Relaxed structures: R-3c IrF3(0001) on Pnma SrCO3(100)

2 cells of IrF3(0001) on 1 of SrCO3(100), with [1-210] along [010]; the film is strained by +4.5% and −0.7% in the plane and −2.5% along its normal. The learned potential PET-MAD placed the film on the substrate, for up to three pairs of terminations. DFT then relaxed up to 6 Å on each side of the interface, with the rest of the substrate held and the rest of the film rigid, and the same atoms of each slab alone.

The interface (14 C, 48 F, 16 Ir, 42 O and 14 Sr atoms), relaxed in r2SCAN+rVV10:
134
Lattice="5.1074 0 0 0 8.4067 0 0 0 51.84" pbc="T T F"
O 1.284 0.847 6.638
C 1.281 2.13 6.642
O 0.17 2.785 6.68
O 2.39 2.788 6.707
Sr 3.832 0.879 7.481
Sr 1.275 4.828 7.653
O 3.829 4.999 8.438
C 3.829 6.287 8.404
O 2.715 6.925 8.351
O 4.944 6.925 8.356
O 0.165 1.539 9.558
O 2.392 1.537 9.566
C 1.279 2.176 9.574
O 1.28 3.463 9.677
Sr 1.278 7.726 10.396
Sr 3.831 3.511 10.543
O 3.831 7.677 11.339
O 2.716 5.749 11.409
O 4.945 5.747 11.412
C 3.831 6.395 11.408
C 1.277 2.027 12.488
O 0.158 2.678 12.49
O 2.395 2.678 12.49
O 1.277 0.739 12.55
Sr 1.277 4.907 13.401
Sr 3.831 0.703 13.482
O 3.831 4.942 14.333
C 3.831 6.231 14.395
O 2.712 6.881 14.394
O 4.949 6.881 14.394
O 0.158 1.526 15.447
O 2.395 1.526 15.447
C 1.277 2.176 15.445
O 1.277 3.465 15.508
Sr 3.831 3.5 16.439
Sr 1.277 7.703 16.358
O 3.831 7.668 17.29
O 2.712 5.729 17.351
O 4.949 5.729 17.351
C 3.831 6.379 17.352
C 1.277 2.027 18.402
O 0.158 2.678 18.404
O 2.395 2.678 18.404
O 1.277 0.739 18.465
Sr 1.277 4.907 19.315
Sr 3.831 0.703 19.396
O 3.831 4.942 20.247
C 3.831 6.231 20.309
O 2.712 6.881 20.308
O 4.949 6.881 20.308
O 0.137 1.518 21.41
O 2.366 1.518 21.423
C 1.249 2.169 21.405
O 1.25 3.451 21.44
Sr 1.281 7.676 22.248
Sr 3.782 3.481 22.4
O 3.842 7.625 23.034
C 3.818 6.36 23.149
O 2.699 5.71 23.165
O 4.933 5.686 23.194
O 5.083 2.671 24.605
O 2.167 3.12 24.573
C 1.159 2.433 24.991
Sr 1.114 5.308 25.316
O 2.055 7.529 25.493
O 3.85 6.257 25.667
C 3.371 7.396 25.735
O 4.061 0.072 25.945
O 1.449 1.607 25.958
Sr 3.594 2.667 26.675
Ir 0.785 8.345 26.863
F 0.174 4.038 27.462
F 2.438 4.969 27.657
F 0.214 6.604 27.768
F 2.392 7.999 28.079
F 4.867 1.061 28.228
F 2.183 2.244 28.448
Ir 0.934 5.136 28.975
Ir 3.223 0.867 29.376
F 4.343 5.11 30.132
F 1.584 3.757 30.311
F 1.719 6.427 30.297
F 4.285 7.819 30.275
F 1.549 0.744 30.435
F 4.12 2.317 30.441
Ir 0.753 2.285 31.444
Ir 3.418 6.404 31.382
F 2.466 2.208 32.507
F 5.037 3.737 32.532
F 2.506 5.013 32.509
F 5.09 6.387 32.498
F 5.024 0.839 32.553
F 2.528 7.79 32.56
Ir 3.372 3.608 33.637
Ir 0.818 7.811 33.637
F 1.695 0.839 34.737
F 4.282 2.209 34.742
F 1.677 3.57 34.73
F 4.248 5.042 34.737
F 1.728 6.412 34.742
F 4.231 7.774 34.73
Ir 3.375 0.808 35.845
Ir 0.821 5.011 35.845
F 2.504 2.246 36.949
F 5.058 6.449 36.949
F 5.054 0.771 36.95
F 5.024 3.612 36.953
F 2.5 4.975 36.95
F 2.47 7.815 36.953
Ir 0.818 2.207 38.056
Ir 3.372 6.41 38.056
F 4.231 2.169 39.149
F 1.677 6.373 39.149
F 1.728 0.807 39.161
F 1.695 3.641 39.157
F 4.282 5.011 39.161
F 4.248 7.845 39.157
Ir 3.404 3.599 40.282
Ir 0.814 7.792 40.286
F 4.99 0.73 41.447
F 2.542 2.219 41.446
F 5.023 3.66 41.423
F 2.59 5.042 41.392
F 0.03 6.337 41.416
F 2.455 7.725 41.414
Ir 3.258 0.756 42.601
Ir 1.01 5.068 42.631
F 1.644 0.822 43.551
F 4.064 2.037 43.707
F 4.472 5.064 43.761
F 3.727 7.679 43.877
Ir 2.706 5.97 44.124
F 1.901 4.098 44.151
F 1.346 6.768 45.149

The strained slab of R-3c IrF3(0001) alone (48 F and 16 Ir atoms), relaxed in r2SCAN+rVV10:
64
Lattice="5.1074 0 0 0 8.4067 0 0 0 32" pbc="T T F"
F 2.812 7.447 6.673
F 2.287 1.724 7.668
Ir 1.477 8.275 7.691
F 0.49 6.558 7.933
F 0.098 3.804 8.145
F 4.849 0.785 8.183
F 2.55 5.001 8.307
Ir 3.156 0.774 9.216
Ir 0.927 5.085 9.23
F 4.2 2.192 10.425
F 1.603 3.612 10.403
F 4.342 5.121 10.4
F 1.719 6.51 10.421
F 1.595 0.8 10.479
F 4.13 7.936 10.462
Ir 3.364 6.448 11.547
Ir 0.729 2.234 11.557
F 2.487 5.005 12.641
F 4.989 0.817 12.699
F 2.434 2.208 12.658
F 4.998 3.664 12.68
F 5.04 6.385 12.657
F 2.466 7.832 12.697
Ir 3.334 3.6 13.793
Ir 0.78 7.803 13.793
F 1.656 0.831 14.894
F 4.244 2.2 14.898
F 1.639 3.562 14.886
F 4.21 5.034 14.894
F 1.69 6.404 14.898
F 4.193 7.765 14.886
Ir 3.336 0.8 16.001
Ir 0.783 5.003 16.001
F 5.016 0.763 17.106
F 2.466 2.237 17.105
F 4.986 3.603 17.109
F 2.462 4.966 17.106
F 5.02 6.441 17.105
F 2.432 7.807 17.109
Ir 0.78 2.199 18.212
Ir 3.334 6.402 18.212
F 1.69 0.799 19.317
F 4.193 2.161 19.305
F 1.656 3.633 19.313
F 4.244 5.002 19.317
F 1.639 6.364 19.305
F 4.21 7.836 19.313
Ir 3.365 3.591 20.439
Ir 0.776 7.783 20.442
F 2.552 5.033 21.549
F 4.952 0.721 21.603
F 2.503 2.211 21.602
F 4.985 3.652 21.579
F 5.099 6.328 21.573
F 2.416 7.717 21.57
Ir 3.22 0.747 22.757
Ir 0.971 5.06 22.787
F 1.606 0.813 23.707
F 4.026 2.028 23.863
F 4.434 5.055 23.918
F 3.689 7.67 24.033
F 1.863 4.09 24.307
Ir 2.668 5.961 24.281
F 1.308 6.759 25.305

The interface (14 C, 48 F, 16 Ir, 42 O and 14 Sr atoms), relaxed in r2SCAN+rVV10:
134
Lattice="5.1074 0 0 0 8.4067 0 0 0 51.2" pbc="T T F"
O 1.284 0.847 6.786
C 1.281 2.13 6.789
O 0.17 2.785 6.828
O 2.39 2.788 6.854
Sr 3.832 0.879 7.628
Sr 1.275 4.828 7.8
O 2.715 6.925 8.498
O 4.944 6.925 8.503
O 3.829 4.999 8.586
C 3.829 6.287 8.552
O 0.165 1.539 9.706
O 2.392 1.537 9.714
C 1.279 2.176 9.722
O 1.28 3.463 9.825
Sr 1.278 7.726 10.544
Sr 3.831 3.511 10.691
O 3.831 7.677 11.486
O 2.716 5.749 11.556
O 4.945 5.747 11.559
C 3.831 6.395 11.555
C 1.277 2.027 12.636
O 0.158 2.678 12.637
O 2.395 2.678 12.637
O 1.277 0.739 12.698
Sr 1.277 4.907 13.549
Sr 3.831 0.703 13.63
O 3.831 4.942 14.481
C 3.831 6.231 14.543
O 2.712 6.881 14.541
O 4.949 6.881 14.541
O 0.158 1.526 15.594
O 2.395 1.526 15.594
C 1.277 2.176 15.593
O 1.277 3.465 15.655
Sr 1.277 7.703 16.506
Sr 3.831 3.5 16.587
O 3.831 7.668 17.438
O 2.712 5.729 17.499
O 4.949 5.729 17.499
C 3.831 6.379 17.5
C 1.277 2.027 18.55
O 1.277 0.739 18.612
O 0.158 2.678 18.551
O 2.395 2.678 18.551
Sr 3.831 0.703 19.544
Sr 1.277 4.907 19.463
O 3.831 4.942 20.395
C 3.831 6.231 20.457
O 2.712 6.881 20.456
O 4.949 6.881 20.456
O 0.156 1.512 21.535
O 2.383 1.523 21.497
C 1.267 2.165 21.518
O 1.26 3.449 21.59
Sr 3.814 3.458 22.471
Sr 1.276 7.728 22.481
O 2.733 5.695 23.266
O 4.961 5.734 23.307
C 3.833 6.377 23.338
O 3.81 7.649 23.378
O 2.259 2.594 24.425
C 1.137 1.948 24.573
O 0.03 2.618 24.562
O 1.151 0.698 24.799
Sr 1.308 4.771 25.104
O 3.966 5.141 25.883
Sr 3.57 1.061 26.029
O 2.578 6.867 26.043
C 3.788 6.328 26.163
O 4.712 7.202 26.477
F 0.586 4.631 27.626
Ir 1.238 6.59 27.563
F 2.6 3.024 27.84
F 4.72 1.083 28.122
F 2.257 8.313 28.139
F 2.72 5.671 28.541
F 4.906 6.603 28.909
Ir 1.748 4.091 29.296
Ir 3.93 8.252 29.451
F 0.701 2.608 30.212
F 3.046 1.405 30.314
F 0.522 8.285 30.496
F 3.234 3.89 30.619
F 0.821 5.273 30.712
F 3.151 6.927 30.754
Ir 1.465 1.297 31.547
Ir 4.114 5.392 31.656
F 4.921 1.208 32.691
F 2.382 2.654 32.724
F 5.006 3.95 32.703
F 4.947 6.849 32.742
F 2.428 5.386 32.756
F 2.306 8.337 32.778
Ir 4.067 2.611 33.84
Ir 1.513 6.815 33.84
F 3.163 1.212 34.947
F 0.639 2.575 34.944
F 3.197 4.049 34.943
F 0.609 5.415 34.947
F 3.193 6.778 34.944
F 0.643 8.253 34.943
Ir 1.511 4.01 36.051
Ir 4.064 8.214 36.051
F 4.924 3.973 37.144
F 2.37 8.176 37.144
F 4.941 1.241 37.151
F 2.421 2.611 37.155
F 2.387 5.445 37.151
F 4.974 6.814 37.155
Ir 1.513 1.21 38.259
Ir 4.067 5.414 38.259
F 3.193 1.174 39.364
F 0.643 2.648 39.363
F 3.163 4.014 39.367
F 0.639 5.377 39.364
F 3.197 6.852 39.363
F 0.609 8.218 39.367
Ir 4.072 2.584 40.514
Ir 1.489 6.824 40.467
F 4.87 6.846 41.503
F 2.317 8.325 41.514
F 2.361 2.619 41.552
F 2.371 5.46 41.641
F 4.847 1.095 41.695
F 4.98 3.928 41.733
Ir 1.59 3.969 42.814
Ir 3.814 8.188 42.803
F 3.069 1.201 43.766
F 0.876 2.595 43.901
F 3.263 4.271 43.911
F 2.531 7.147 43.981
Ir 4.197 6.041 44.07
F 0.832 5.158 44.211
F 0.02 7.857 44.291

The strained slab of R-3c IrF3(0001) alone (48 F and 16 Ir atoms), relaxed in r2SCAN+rVV10:
64
Lattice="5.1074 0 0 0 8.4067 0 0 0 30.24" pbc="T T F"
F 0.437 4.414 6.892
F 4.734 7.12 6.993
Ir 1.351 6.234 7.079
F 3.013 5.135 7.215
F 4.676 1.293 7.284
F 2.265 7.997 7.331
F 2.488 2.709 7.443
Ir 1.736 4.122 8.388
Ir 3.966 8.317 8.373
F 0.582 8.38 9.437
F 0.684 2.822 9.473
F 3.196 1.263 9.633
F 3.195 6.823 9.569
F 3.228 3.956 9.694
F 0.736 5.413 9.725
Ir 1.466 1.325 10.639
Ir 4.092 5.455 10.723
F 4.893 1.267 11.752
F 2.334 2.682 11.847
F 4.973 4.057 11.848
F 2.39 5.449 11.806
F 4.927 6.924 11.794
F 2.301 8.293 11.764
Ir 4.038 2.656 12.919
Ir 1.484 6.859 12.919
F 3.134 1.256 14.026
F 0.61 2.619 14.024
F 3.168 4.093 14.023
F 0.58 5.46 14.026
F 3.164 6.822 14.024
F 0.614 8.297 14.023
Ir 1.482 4.054 15.13
Ir 4.035 8.258 15.13
F 4.912 1.286 16.231
F 2.392 2.655 16.235
F 4.895 4.017 16.223
F 2.358 5.489 16.231
F 4.945 6.858 16.235
F 2.341 8.22 16.223
Ir 1.484 1.254 17.338
Ir 4.038 5.458 17.338
F 3.164 1.218 18.443
F 0.614 2.692 18.442
F 3.134 4.058 18.446
F 0.61 5.421 18.443
F 3.168 6.896 18.442
F 0.58 8.262 18.446
Ir 1.46 6.868 19.546
Ir 4.043 2.628 19.593
F 2.332 2.664 20.631
F 4.84 6.89 20.582
F 2.288 8.37 20.593
F 2.342 5.504 20.72
F 4.818 1.139 20.775
F 4.951 3.972 20.812
Ir 1.561 4.013 21.894
Ir 3.785 8.232 21.882
F 3.04 1.245 22.845
F 0.847 2.639 22.981
F 3.234 4.315 22.99
Ir 4.168 6.085 23.149
F 2.502 7.191 23.061
F 0.803 5.202 23.29
F 5.099 7.902 23.37
